Relaxed surfaces of LiNb2O5 (Cmcm)

Miller indices refer to the conventional cell with roughly a = 3.9 Å, b = 10.0 Å, c = 10.6 Å. A slab's termination, or an adsorbate's site, needn't be the most stable one. Unless it was free, the lattice is the bulk crystal's, which may come from another functional.

A (023) slab with OH added as an adsorbate (1 H, 12 Li, 24 Nb and 61 O atoms), relaxed in r2SCAN with the first 54 atoms held:
98
Lattice="7.7603 0 0 1.9401 18.1479 0 0 0 22.9032" pbc="T T F"
O 3.88 2.338 6.291
O 7.76 2.338 6.291
O 1.94 8.324 6.484
O 5.82 8.324 6.484
O 3.88 5.31 6.695
O 7.76 5.31 6.695
O 1.94 0.182 6.937
O 5.82 0.182 6.937
Li 1.94 6.408 6.935
Li 5.82 6.408 6.935
O 1.94 12.036 6.933
O 5.82 12.036 6.933
Nb 3.88 0.612 7.345
Nb 7.76 0.612 7.345
Nb 1.94 9.84 7.346
Nb 5.82 9.84 7.346
O 3.88 10.348 7.314
O 7.76 10.348 7.314
Nb 3.88 12.55 7.362
Nb 7.76 12.55 7.362
Nb 3.88 3.746 7.525
Nb 7.76 3.746 7.525
O 3.88 14.324 7.908
O 7.76 14.324 7.908
Li 3.88 16.423 7.933
Li 7.76 16.423 7.933
O 1.94 3.75 8.068
O 5.82 3.75 8.068
O 1.94 17.012 8.41
O 5.82 17.012 8.41
O 3.88 1.672 8.77
O 7.76 1.672 8.77
O 1.94 6.469 8.97
O 5.82 6.469 8.97
O 1.94 9.367 9.204
O 5.82 9.367 9.204
O 3.88 12.221 9.318
O 7.76 12.221 9.318
O 3.88 4.319 9.649
O 7.76 4.319 9.649
Li 3.88 10.249 9.8
Li 7.76 10.249 9.8
Nb 1.94 4.625 10.058
Nb 5.82 4.625 10.058
Nb 3.88 13.943 10.113
Nb 7.76 13.943 10.113
O 1.94 14.38 10.245
O 5.82 14.38 10.245
O 3.88 16.1 10.159
O 7.76 16.1 10.159
Nb 1.94 7.707 10.345
Nb 5.82 7.707 10.345
Nb 1.94 16.536 10.29
Nb 5.82 16.536 10.29
Li 3.883 2.003 10.607
Li 7.478 2.049 10.563
O 7.764 8.004 10.748
O 3.88 7.997 10.758
O 7.1 0.195 10.871
O 3.815 0.068 11.075
O 2.002 2.965 11.156
O 5.756 2.974 11.176
O 1.905 5.854 11.438
O 5.825 5.861 11.434
O 7.786 10.627 11.636
O 3.869 10.65 11.629
O 7.748 13.425 11.975
O 3.887 13.459 11.988
O 5.831 8.609 12.305
O 1.945 8.537 12.354
O 5.877 16.104 12.447
Li 1.906 14.05 12.484
Li 5.831 14.042 12.494
O 1.78 15.991 12.482
Nb 1.992 17.831 12.602
O 7.751 1.944 12.874
Nb 3.894 8.572 12.889
Nb 7.757 8.569 12.877
Nb 1.921 2.424 12.972
Nb 5.814 2.403 13.009
O 1.88 0.195 13.132
O 3.86 1.852 13.06
Nb 3.878 11.709 13.051
Nb 7.762 11.699 13.053
Nb 5.884 17.818 13.144
O 5.828 0.193 13.299
Li 1.599 5.791 13.437
Li 5.727 5.856 13.489
O 1.937 12.127 13.455
O 5.821 12.125 13.452
O 4.014 7.036 13.737
O 7.729 6.99 13.691
O 1.867 3.911 13.889
O 5.824 3.894 13.913
O 3.886 9.992 14.11
O 7.756 9.969 14.112
O 5.643 17.545 15.02
H 4.867 17.543 15.582

A (023) slab with N2 added as an adsorbate (12 Li, 2 N, 24 Nb and 60 O atoms), relaxed in r2SCAN with the first 54 atoms held:
98
Lattice="7.7603 0 0 1.9401 18.1479 0 0 0 22.9032" pbc="T T F"
O 3.88 2.338 6.291
O 7.76 2.338 6.291
O 1.94 8.324 6.484
O 5.82 8.324 6.484
O 3.88 5.31 6.695
O 7.76 5.31 6.695
O 1.94 0.182 6.937
O 5.82 0.182 6.937
Li 1.94 6.408 6.935
Li 5.82 6.408 6.935
O 1.94 12.036 6.933
O 5.82 12.036 6.933
Nb 3.88 0.612 7.345
Nb 7.76 0.612 7.345
Nb 1.94 9.84 7.346
Nb 5.82 9.84 7.346
O 3.88 10.348 7.314
O 7.76 10.348 7.314
Nb 3.88 12.55 7.362
Nb 7.76 12.55 7.362
Nb 3.88 3.746 7.525
Nb 7.76 3.746 7.525
O 3.88 14.324 7.908
O 7.76 14.324 7.908
Li 3.88 16.423 7.933
Li 7.76 16.423 7.933
O 1.94 3.75 8.068
O 5.82 3.75 8.068
O 1.94 17.012 8.41
O 5.82 17.012 8.41
O 3.88 1.672 8.77
O 7.76 1.672 8.77
O 1.94 6.469 8.97
O 5.82 6.469 8.97
O 1.94 9.367 9.204
O 5.82 9.367 9.204
O 3.88 12.221 9.318
O 7.76 12.221 9.318
O 3.88 4.319 9.649
O 7.76 4.319 9.649
Li 3.88 10.249 9.8
Li 7.76 10.249 9.8
Nb 1.94 4.625 10.058
Nb 5.82 4.625 10.058
Nb 3.88 13.943 10.113
Nb 7.76 13.943 10.113
O 1.94 14.38 10.245
O 5.82 14.38 10.245
O 3.88 16.1 10.159
O 7.76 16.1 10.159
Nb 1.94 7.707 10.345
Nb 5.82 7.707 10.345
Nb 1.94 16.536 10.29
Nb 5.82 16.536 10.29
Li 3.94 1.964 10.636
Li 7.68 1.964 10.634
O 3.884 8.006 10.74
O 7.761 8 10.748
O 4.066 0.061 10.983
O 7.558 0.06 10.983
O 1.931 2.973 11.115
O 5.818 2.951 11.192
O 1.933 5.872 11.427
O 5.792 5.86 11.435
O 3.912 10.646 11.629
O 7.753 10.662 11.623
O 3.883 13.449 11.975
O 7.762 13.466 11.979
O 1.954 8.621 12.292
O 5.827 8.552 12.338
O 1.945 16.084 12.335
O 5.809 16.084 12.335
O 1.926 0.379 12.469
Li 1.957 14.149 12.529
Li 5.804 14.152 12.532
Nb 1.93 2.45 12.931
Nb 3.88 8.584 12.874
Nb 7.776 8.589 12.886
O 3.857 1.935 12.987
O 7.76 1.948 13.009
Nb 5.806 2.368 13.046
Nb 3.889 11.715 13.047
Nb 7.763 11.723 13.045
Nb 2.031 17.857 13.128
Nb 5.706 17.856 13.126
O 1.946 12.128 13.43
O 5.822 12.135 13.445
Li 5.439 5.709 13.463
Li 1.824 5.859 13.514
O 5.808 0.304 13.561
O 3.856 7.01 13.687
O 7.9 7.063 13.74
O 1.942 3.967 13.828
O 5.754 3.857 13.961
O 3.88 9.988 14.103
O 7.768 10.011 14.104
N 3.224 17.53 14.534
N 4.513 17.531 14.534

A (023) slab with N2 added as an adsorbate (12 Li, 2 N, 24 Nb and 60 O atoms), relaxed in r2SCAN with the first 54 atoms held:
98
Lattice="7.7603 0 0 1.9401 18.1479 0 0 0 22.9032" pbc="T T F"
O 3.88 2.338 6.291
O 7.76 2.338 6.291
O 1.94 8.324 6.484
O 5.82 8.324 6.484
O 3.88 5.31 6.695
O 7.76 5.31 6.695
O 1.94 0.182 6.937
O 5.82 0.182 6.937
Li 1.94 6.408 6.935
Li 5.82 6.408 6.935
O 1.94 12.036 6.933
O 5.82 12.036 6.933
Nb 3.88 0.612 7.345
Nb 7.76 0.612 7.345
Nb 1.94 9.84 7.346
Nb 5.82 9.84 7.346
O 3.88 10.348 7.314
O 7.76 10.348 7.314
Nb 3.88 12.55 7.362
Nb 7.76 12.55 7.362
Nb 3.88 3.746 7.525
Nb 7.76 3.746 7.525
O 3.88 14.324 7.908
O 7.76 14.324 7.908
Li 3.88 16.423 7.933
Li 7.76 16.423 7.933
O 1.94 3.75 8.068
O 5.82 3.75 8.068
O 1.94 17.012 8.41
O 5.82 17.012 8.41
O 3.88 1.672 8.77
O 7.76 1.672 8.77
O 1.94 6.469 8.97
O 5.82 6.469 8.97
O 1.94 9.367 9.204
O 5.82 9.367 9.204
O 3.88 12.221 9.318
O 7.76 12.221 9.318
O 3.88 4.319 9.649
O 7.76 4.319 9.649
Li 3.88 10.249 9.8
Li 7.76 10.249 9.8
Nb 1.94 4.625 10.058
Nb 5.82 4.625 10.058
Nb 3.88 13.943 10.113
Nb 7.76 13.943 10.113
O 1.94 14.38 10.245
O 5.82 14.38 10.245
O 3.88 16.1 10.159
O 7.76 16.1 10.159
Nb 1.94 7.707 10.345
Nb 5.82 7.707 10.345
Nb 1.94 16.536 10.29
Nb 5.82 16.536 10.29
Li 3.715 2.032 10.636
Li 7.943 2.017 10.634
O 3.879 8.013 10.749
O 7.768 8.024 10.742
O 4.206 0.081 10.916
O 7.421 0.078 10.907
O 5.802 2.977 11.054
O 1.934 3.07 11.204
O 1.901 5.886 11.428
O 5.821 5.867 11.428
O 3.878 10.685 11.624
O 7.793 10.676 11.625
O 3.883 13.496 11.995
O 7.763 13.491 11.993
O 1.933 0.238 12.101
O 1.95 8.567 12.343
O 5.837 8.638 12.287
Li 1.955 14.173 12.521
Li 5.81 14.165 12.52
O 1.973 16.229 12.47
O 5.77 16.231 12.479
O 7.714 2.016 12.641
O 3.89 2.034 12.672
Nb 5.803 2.471 12.889
Nb 3.899 8.602 12.884
Nb 7.765 8.586 12.871
Nb 1.997 18.06 12.947
Nb 5.729 18.059 12.948
Nb 7.771 11.732 13.05
Nb 3.886 11.737 13.051
Nb 1.913 2.233 13.216
O 5.801 0.412 13.447
O 5.828 12.154 13.441
Li 1.494 5.619 13.452
Li 5.711 5.875 13.513
O 1.945 12.158 13.453
O 7.726 7.005 13.675
O 4.051 7.079 13.74
O 5.819 3.921 13.861
O 1.829 3.772 14.057
O 3.891 10.025 14.104
O 7.764 10 14.097
N 1.262 0.447 14.409
N 2.579 0.474 14.423

A (023) slab (12 Li, 24 Nb and 60 O atoms), relaxed in r2SCAN with the first 54 atoms held:
96
Lattice="7.7603 0 0 1.9401 18.1479 0 0 0 22.9032" pbc="T T F"
O 3.88 2.338 6.291
O 7.76 2.338 6.291
O 1.94 8.324 6.484
O 5.82 8.324 6.484
O 3.88 5.31 6.695
O 7.76 5.31 6.695
O 1.94 0.182 6.937
O 5.82 0.182 6.937
Li 1.94 6.408 6.935
Li 5.82 6.408 6.935
O 1.94 12.036 6.933
O 5.82 12.036 6.933
Nb 3.88 0.612 7.345
Nb 7.76 0.612 7.345
Nb 1.94 9.84 7.346
Nb 5.82 9.84 7.346
O 3.88 10.348 7.314
O 7.76 10.348 7.314
Nb 3.88 12.55 7.362
Nb 7.76 12.55 7.362
Nb 3.88 3.746 7.525
Nb 7.76 3.746 7.525
O 3.88 14.324 7.908
O 7.76 14.324 7.908
Li 3.88 16.423 7.933
Li 7.76 16.423 7.933
O 1.94 3.75 8.068
O 5.82 3.75 8.068
O 1.94 17.012 8.41
O 5.82 17.012 8.41
O 3.88 1.672 8.77
O 7.76 1.672 8.77
O 1.94 6.469 8.97
O 5.82 6.469 8.97
O 1.94 9.367 9.204
O 5.82 9.367 9.204
O 3.88 12.221 9.318
O 7.76 12.221 9.318
O 3.88 4.319 9.649
O 7.76 4.319 9.649
Li 3.88 10.249 9.8
Li 7.76 10.249 9.8
Nb 1.94 4.625 10.058
Nb 5.82 4.625 10.058
Nb 3.88 13.943 10.113
Nb 7.76 13.943 10.113
O 1.94 14.38 10.245
O 5.82 14.38 10.245
O 3.88 16.1 10.159
O 7.76 16.1 10.159
Nb 1.94 7.707 10.345
Nb 5.82 7.707 10.345
Nb 1.94 16.536 10.29
Nb 5.82 16.536 10.29
Li 3.867 2.076 10.608
Li 7.756 2.077 10.602
O 3.883 8.016 10.753
O 7.76 8.007 10.76
O 3.869 0.105 11.088
O 7.769 0.108 11.09
O 1.928 2.964 11.197
O 5.819 2.961 11.197
O 1.939 5.865 11.433
O 5.797 5.859 11.436
O 3.906 10.657 11.637
O 7.753 10.668 11.632
O 3.882 13.469 11.994
O 7.761 13.477 11.996
O 1.95 8.621 12.311
O 5.824 8.557 12.352
Li 1.938 14.058 12.47
Li 5.822 14.061 12.471
O 5.814 16.15 12.499
O 1.924 16.152 12.501
Nb 3.878 8.596 12.875
Nb 7.772 8.592 12.886
Nb 1.922 17.924 13.049
Nb 5.801 17.921 13.048
O 3.86 1.977 13.068
O 7.746 1.984 13.099
Nb 1.925 2.489 13.054
Nb 5.801 2.475 13.051
Nb 3.887 11.725 13.058
Nb 7.762 11.726 13.057
Li 5.533 5.855 13.441
O 1.925 0.293 13.468
O 5.803 0.299 13.483
Li 1.872 5.93 13.482
O 1.944 12.152 13.458
O 5.823 12.157 13.468
O 3.855 7.019 13.693
O 7.874 7.055 13.737
O 1.938 4.003 13.917
O 5.759 3.984 13.926
O 3.88 9.996 14.113
O 7.765 10.01 14.114

A (023) slab with N2 added as an adsorbate (12 Li, 2 N, 24 Nb and 60 O atoms), relaxed in r2SCAN with the first 54 atoms held:
98
Lattice="7.7603 0 0 1.9401 18.1479 0 0 0 22.9032" pbc="T T F"
O 3.88 2.338 6.291
O 7.76 2.338 6.291
O 1.94 8.324 6.484
O 5.82 8.324 6.484
O 3.88 5.31 6.695
O 7.76 5.31 6.695
O 1.94 0.182 6.937
O 5.82 0.182 6.937
Li 1.94 6.408 6.935
Li 5.82 6.408 6.935
O 1.94 12.036 6.933
O 5.82 12.036 6.933
Nb 3.88 0.612 7.345
Nb 7.76 0.612 7.345
Nb 1.94 9.84 7.346
Nb 5.82 9.84 7.346
O 3.88 10.348 7.314
O 7.76 10.348 7.314
Nb 3.88 12.55 7.362
Nb 7.76 12.55 7.362
Nb 3.88 3.746 7.525
Nb 7.76 3.746 7.525
O 3.88 14.324 7.908
O 7.76 14.324 7.908
Li 3.88 16.423 7.933
Li 7.76 16.423 7.933
O 1.94 3.75 8.068
O 5.82 3.75 8.068
O 1.94 17.012 8.41
O 5.82 17.012 8.41
O 3.88 1.672 8.77
O 7.76 1.672 8.77
O 1.94 6.469 8.97
O 5.82 6.469 8.97
O 1.94 9.367 9.204
O 5.82 9.367 9.204
O 3.88 12.221 9.318
O 7.76 12.221 9.318
O 3.88 4.319 9.649
O 7.76 4.319 9.649
Li 3.88 10.249 9.8
Li 7.76 10.249 9.8
Nb 1.94 4.625 10.058
Nb 5.82 4.625 10.058
Nb 3.88 13.943 10.113
Nb 7.76 13.943 10.113
O 1.94 14.38 10.245
O 5.82 14.38 10.245
O 3.88 16.1 10.159
O 7.76 16.1 10.159
Nb 1.94 7.707 10.345
Nb 5.82 7.707 10.345
Nb 1.94 16.536 10.29
Nb 5.82 16.536 10.29
Li 3.938 1.971 10.614
Li 7.504 2.059 10.574
O 7.764 8.002 10.743
O 7.133 0.203 10.839
O 3.88 7.992 10.752
O 3.964 0.049 11.027
O 2.046 2.959 11.137
O 5.745 2.965 11.16
O 1.906 5.855 11.435
O 5.824 5.862 11.432
O 3.864 10.643 11.627
O 7.782 10.628 11.632
O 3.878 13.448 11.98
O 7.743 13.424 11.972
O 1.946 8.535 12.347
O 5.831 8.606 12.3
O 1.736 16.015 12.424
O 5.744 16.066 12.401
Li 1.891 14.091 12.505
Li 5.808 14.07 12.518
Nb 1.992 17.871 12.589
O 7.784 2.002 12.803
Nb 1.961 2.406 12.947
Nb 3.895 8.568 12.889
Nb 7.758 8.565 12.877
O 1.868 0.217 13.028
Nb 5.834 2.384 12.997
Nb 3.869 11.704 13.048
O 3.889 1.829 13.077
Nb 7.755 11.697 13.05
Nb 5.92 17.757 13.181
O 5.935 0.292 13.352
O 1.929 12.119 13.446
O 5.812 12.113 13.439
Li 1.599 5.757 13.455
Li 5.714 5.808 13.52
O 4.018 7.032 13.733
O 7.737 6.988 13.688
O 1.912 3.889 13.874
O 5.845 3.859 13.936
O 3.881 9.988 14.107
O 7.753 9.968 14.108
N 6.39 16.942 15.076
N 5.329 17.456 15.198

A (023) slab with N2 added as an adsorbate (12 Li, 2 N, 24 Nb and 60 O atoms), relaxed in r2SCAN with the first 54 atoms held:
98
Lattice="7.7603 0 0 1.9401 18.1479 0 0 0 22.9032" pbc="T T F"
O 3.88 2.338 6.291
O 7.76 2.338 6.291
O 1.94 8.324 6.484
O 5.82 8.324 6.484
O 3.88 5.31 6.695
O 7.76 5.31 6.695
O 1.94 0.182 6.937
O 5.82 0.182 6.937
Li 1.94 6.408 6.935
Li 5.82 6.408 6.935
O 1.94 12.036 6.933
O 5.82 12.036 6.933
Nb 3.88 0.612 7.345
Nb 7.76 0.612 7.345
Nb 1.94 9.84 7.346
Nb 5.82 9.84 7.346
O 3.88 10.348 7.314
O 7.76 10.348 7.314
Nb 3.88 12.55 7.362
Nb 7.76 12.55 7.362
Nb 3.88 3.746 7.525
Nb 7.76 3.746 7.525
O 3.88 14.324 7.908
O 7.76 14.324 7.908
Li 3.88 16.423 7.933
Li 7.76 16.423 7.933
O 1.94 3.75 8.068
O 5.82 3.75 8.068
O 1.94 17.012 8.41
O 5.82 17.012 8.41
O 3.88 1.672 8.77
O 7.76 1.672 8.77
O 1.94 6.469 8.97
O 5.82 6.469 8.97
O 1.94 9.367 9.204
O 5.82 9.367 9.204
O 3.88 12.221 9.318
O 7.76 12.221 9.318
O 3.88 4.319 9.649
O 7.76 4.319 9.649
Li 3.88 10.249 9.8
Li 7.76 10.249 9.8
Nb 1.94 4.625 10.058
Nb 5.82 4.625 10.058
Nb 3.88 13.943 10.113
Nb 7.76 13.943 10.113
O 1.94 14.38 10.245
O 5.82 14.38 10.245
O 3.88 16.1 10.159
O 7.76 16.1 10.159
Nb 1.94 7.707 10.345
Nb 5.82 7.707 10.345
Nb 1.94 16.536 10.29
Nb 5.82 16.536 10.29
Li 3.923 1.987 10.605
Li 7.494 2.05 10.569
O 3.883 8.001 10.747
O 7.761 7.996 10.75
O 7.112 0.201 10.856
O 3.909 0.056 11.022
O 2.042 2.961 11.138
O 5.746 2.961 11.159
O 1.927 5.862 11.431
O 5.801 5.855 11.438
O 3.896 10.638 11.631
O 7.752 10.638 11.63
O 3.881 13.444 11.982
O 7.743 13.432 11.974
O 5.826 8.547 12.34
O 1.951 8.597 12.308
O 1.754 16.015 12.436
O 5.786 16.074 12.432
Li 1.896 14.086 12.492
Li 5.814 14.059 12.498
Nb 1.984 17.873 12.604
O 7.785 2.019 12.817
Nb 3.881 8.566 12.879
Nb 7.772 8.569 12.887
Nb 1.956 2.423 12.955
Nb 5.833 2.367 12.994
Nb 3.876 11.704 13.05
O 1.855 0.231 13.119
O 3.881 1.818 13.07
Nb 7.753 11.7 13.051
Nb 5.89 17.789 13.134
O 5.944 0.284 13.392
O 1.934 12.116 13.438
Li 5.502 5.727 13.466
Li 1.818 5.841 13.498
O 5.813 12.123 13.454
O 3.874 6.991 13.692
O 7.878 7.029 13.73
O 5.788 3.837 13.942
O 1.961 3.908 13.877
O 3.877 9.974 14.106
O 7.76 9.983 14.112
N 5.867 17.203 15.126
N 5.849 16.883 16.206

A (110) slab with OH added as an adsorbate (1 H, 12 Li, 24 Nb and 61 O atoms), relaxed in r2SCAN with the first 48 atoms held:
98
Lattice="-10.6353 0 0 -5.3176 -10.4271 0 0 0 24.2808" pbc="T T F"
O -9.406 -4.745 6.233
O -4.088 -4.745 6.233
O -9.406 -0.469 6.233
O -4.088 -0.469 6.233
O -13.89 -7.82 6.539
O -8.572 -7.82 6.539
Li -8.337 -2.607 6.823
Li -3.02 -2.607 6.823
Nb -13.356 -9.663 6.917
Nb -8.039 -9.663 6.917
Nb -13.356 -5.978 6.917
Nb -8.039 -5.978 6.917
O -12.373 -4.019 7.103
O -7.055 -4.019 7.103
O -7.055 -1.195 7.103
O -1.737 -1.195 7.103
O -11.526 -9.287 7.257
O -6.208 -9.287 7.257
O -11.526 -6.354 7.257
O -6.208 -6.354 7.257
Li -10.399 -7.82 7.683
Li -5.082 -7.82 7.683
Nb -10.697 -4.492 7.681
Nb -5.379 -4.492 7.681
Nb -10.697 -0.721 7.681
Nb -5.379 -0.721 7.681
O -10.061 -2.607 7.961
O -4.743 -2.607 7.961
O -14.365 -9.702 8.533
O -9.047 -9.702 8.533
O -9.047 -5.939 8.533
O -3.73 -5.939 8.533
O -11.016 -4.747 9.675
O -5.698 -4.747 9.675
O -5.698 -0.466 9.675
O -0.38 -0.466 9.675
Li -9.749 -2.607 10.125
Li -4.432 -2.607 10.125
O -10.131 -7.82 10.347
O -4.813 -7.82 10.347
Nb -14.753 -9.634 10.495
Nb -9.435 -9.634 10.495
Nb -9.435 -6.007 10.495
Nb -4.117 -6.007 10.495
O -8.542 -4.037 10.641
O -3.224 -4.037 10.641
O -8.542 -1.177 10.641
O -3.224 -1.177 10.641
O -7.754 -9.251 11.134
O -13.075 -9.244 11.131
O -13.071 -6.387 11.13
O -7.763 -6.392 11.148
Nb -12.181 -4.419 11.282
Nb -6.867 -0.786 11.286
Nb -1.546 -0.791 11.287
Nb -6.881 -4.418 11.357
O -11.474 -2.604 11.445
O -6.175 -2.615 11.483
Li -11.862 -7.806 11.657
Li -6.549 -7.819 11.659
O -5.284 -9.956 12.107
O -10.6 -9.943 12.105
O -10.621 -5.707 12.089
O -5.271 -5.675 12.092
O -12.576 -4.459 13.231
O -7.265 -0.686 13.237
O -1.94 -0.73 13.243
O -7.213 -4.542 13.305
O -11.537 -7.791 13.799
O -6.205 -7.812 13.774
Li -11.151 -2.604 13.909
Li -5.92 -2.633 14.023
Nb -10.895 -9.687 14.093
Nb -5.592 -9.702 14.097
Nb -10.86 -5.923 14.092
Nb -5.604 -5.917 14.09
O -9.988 -4.067 14.275
O -4.744 -4.055 14.482
O -10.068 -1.128 14.465
O -4.768 -1.127 14.478
O -14.571 -9.22 14.731
O -9.232 -9.216 14.693
O -3.896 -6.368 14.696
O -9.257 -6.411 14.787
Nb -2.926 -4.443 14.848
Nb -8.246 -0.731 14.849
Nb -2.942 -0.769 14.86
Li -13.28 -7.803 14.951
Li -7.916 -7.79 14.99
Nb -8.302 -4.393 15.106
O -7.686 -2.57 15.239
O -2.412 -2.598 15.237
O -12.192 -9.927 15.531
O -6.877 -9.945 15.525
O -6.823 -5.734 15.512
O -12.128 -5.62 15.528
O -8.855 -4.437 16.946
H -9.188 -5.214 17.403

A (110) slab with N2 added as an adsorbate (12 Li, 2 N, 24 Nb and 60 O atoms), relaxed in r2SCAN with the first 48 atoms held:
98
Lattice="-10.6353 0 0 -5.3176 -10.4271 0 0 0 24.2808" pbc="T T F"
O -9.406 -4.745 6.233
O -4.088 -4.745 6.233
O -9.406 -0.469 6.233
O -4.088 -0.469 6.233
O -13.89 -7.82 6.539
O -8.572 -7.82 6.539
Li -8.337 -2.607 6.823
Li -3.02 -2.607 6.823
Nb -13.356 -9.663 6.917
Nb -8.039 -9.663 6.917
Nb -13.356 -5.978 6.917
Nb -8.039 -5.978 6.917
O -12.373 -4.019 7.103
O -7.055 -4.019 7.103
O -7.055 -1.195 7.103
O -1.737 -1.195 7.103
O -11.526 -9.287 7.257
O -6.208 -9.287 7.257
O -11.526 -6.354 7.257
O -6.208 -6.354 7.257
Li -10.399 -7.82 7.683
Li -5.082 -7.82 7.683
Nb -10.697 -4.492 7.681
Nb -5.379 -4.492 7.681
Nb -10.697 -0.721 7.681
Nb -5.379 -0.721 7.681
O -10.061 -2.607 7.961
O -4.743 -2.607 7.961
O -14.365 -9.702 8.533
O -9.047 -9.702 8.533
O -9.047 -5.939 8.533
O -3.73 -5.939 8.533
O -11.016 -4.747 9.675
O -5.698 -4.747 9.675
O -5.698 -0.466 9.675
O -0.38 -0.466 9.675
Li -9.749 -2.607 10.125
Li -4.432 -2.607 10.125
O -10.131 -7.82 10.347
O -4.813 -7.82 10.347
Nb -14.753 -9.634 10.495
Nb -9.435 -9.634 10.495
Nb -9.435 -6.007 10.495
Nb -4.117 -6.007 10.495
O -8.542 -4.037 10.641
O -3.224 -4.037 10.641
O -8.542 -1.177 10.641
O -3.224 -1.177 10.641
O -13.069 -9.259 11.13
O -7.748 -9.229 11.084
O -13.066 -6.412 11.083
O -7.752 -6.381 11.129
Nb -6.86 -4.424 11.28
Nb -6.86 -0.79 11.28
Nb -12.202 -4.456 11.352
O -6.119 -2.607 11.44
Nb -1.567 -0.758 11.352
O -11.549 -2.607 11.586
Li -11.844 -7.852 11.678
Li -6.527 -7.789 11.678
O -10.643 -9.921 12.093
O -5.245 -9.936 12.073
O -10.563 -5.705 12.073
O -5.325 -5.72 12.093
O -12.532 -4.786 13.241
O -7.301 -4.372 13.229
O -7.3 -0.842 13.229
O -1.896 -0.43 13.241
Li -5.626 -2.607 13.589
Li -11.093 -2.607 13.692
O -11.487 -7.817 13.76
O -6.17 -7.825 13.76
Nb -5.63 -9.675 14.103
Nb -10.949 -5.966 14.102
Nb -10.771 -9.759 14.157
Nb -5.454 -5.883 14.157
O -10.011 -4.067 14.25
O -4.675 -4.124 14.185
O -10.009 -1.148 14.25
O -4.674 -1.091 14.185
O -2.037 -2.608 14.693
O -14.54 -9.325 14.81
O -9.224 -6.316 14.811
Nb -8.27 -4.425 14.813
Nb -8.269 -0.789 14.813
O -9.265 -9.218 14.985
O -3.949 -6.424 14.985
Li -13.281 -7.89 15.094
Li -7.965 -7.75 15.092
Nb -2.894 -4.324 15.115
Nb -2.894 -0.892 15.115
O -7.836 -2.607 15.36
O -12.132 -10.002 15.478
O -6.816 -5.64 15.478
O -6.727 -9.985 15.575
O -12.047 -5.658 15.575
N -3.387 -3.242 16.564
N -3.387 -1.974 16.564

A (110) slab with N2 added as an adsorbate (12 Li, 2 N, 24 Nb and 60 O atoms), relaxed in r2SCAN with the first 48 atoms held:
98
Lattice="-10.6353 0 0 -5.3176 -10.4271 0 0 0 24.2808" pbc="T T F"
O -9.406 -4.745 6.233
O -4.088 -4.745 6.233
O -9.406 -0.469 6.233
O -4.088 -0.469 6.233
O -13.89 -7.82 6.539
O -8.572 -7.82 6.539
Li -8.337 -2.607 6.823
Li -3.02 -2.607 6.823
Nb -13.356 -9.663 6.917
Nb -8.039 -9.663 6.917
Nb -13.356 -5.978 6.917
Nb -8.039 -5.978 6.917
O -12.373 -4.019 7.103
O -7.055 -4.019 7.103
O -7.055 -1.195 7.103
O -1.737 -1.195 7.103
O -11.526 -9.287 7.257
O -6.208 -9.287 7.257
O -11.526 -6.354 7.257
O -6.208 -6.354 7.257
Li -10.399 -7.82 7.683
Li -5.082 -7.82 7.683
Nb -10.697 -4.492 7.681
Nb -5.379 -4.492 7.681
Nb -10.697 -0.721 7.681
Nb -5.379 -0.721 7.681
O -10.061 -2.607 7.961
O -4.743 -2.607 7.961
O -14.365 -9.702 8.533
O -9.047 -9.702 8.533
O -9.047 -5.939 8.533
O -3.73 -5.939 8.533
O -11.016 -4.747 9.675
O -5.698 -4.747 9.675
O -5.698 -0.466 9.675
O -0.38 -0.466 9.675
Li -9.749 -2.607 10.125
Li -4.432 -2.607 10.125
O -10.131 -7.82 10.347
O -4.813 -7.82 10.347
Nb -14.753 -9.634 10.495
Nb -9.435 -9.634 10.495
Nb -9.435 -6.007 10.495
Nb -4.117 -6.007 10.495
O -8.542 -4.037 10.641
O -3.224 -4.037 10.641
O -8.542 -1.177 10.641
O -3.224 -1.177 10.641
O -13.058 -9.221 11.047
O -7.733 -6.432 11.005
O -7.754 -9.264 11.149
O -13.066 -6.374 11.145
Nb -6.891 -4.47 11.345
Nb -12.178 -4.422 11.275
Nb -1.543 -0.786 11.279
Nb -6.883 -0.747 11.329
O -11.427 -2.604 11.425
O -6.213 -2.612 11.547
Li -11.827 -7.802 11.686
Li -6.518 -7.837 11.687
O -10.567 -9.915 12.08
O -5.318 -9.899 12.12
O -10.631 -5.739 12.122
O -5.225 -5.724 12.078
O -7.265 -4.942 13.161
O -12.596 -4.299 13.231
O -1.973 -0.897 13.235
O -7.248 -0.348 13.211
Li -10.955 -2.581 13.537
Li -5.658 -2.59 13.47
O -11.461 -7.849 13.875
O -6.194 -7.753 13.865
Nb -10.996 -9.739 14.141
Nb -5.683 -5.89 14.113
O -4.66 -4.014 14.105
O -7.463 -2.669 14.091
Nb -5.387 -9.723 14.173
Nb -10.716 -5.89 14.174
O -9.974 -4.08 14.181
O -4.672 -1.163 14.164
O -9.98 -1.09 14.241
Nb -2.969 -4.388 14.781
Nb -2.948 -0.778 14.803
O -9.256 -9.385 14.895
O -14.526 -9.134 14.925
O -3.945 -6.207 14.899
O -9.188 -6.359 15.01
Nb -8.148 -1.199 15.02
Li -7.987 -7.961 15.078
Li -13.299 -7.624 15.079
Nb -8.282 -4.117 15.197
O -12.109 -5.615 15.431
O -2.587 -2.593 15.436
O -6.804 -9.992 15.455
O -12.04 -10.269 15.6
O -6.689 -5.302 15.58
N -8.658 -2.435 16.411
N -9.014 -3.577 16.92
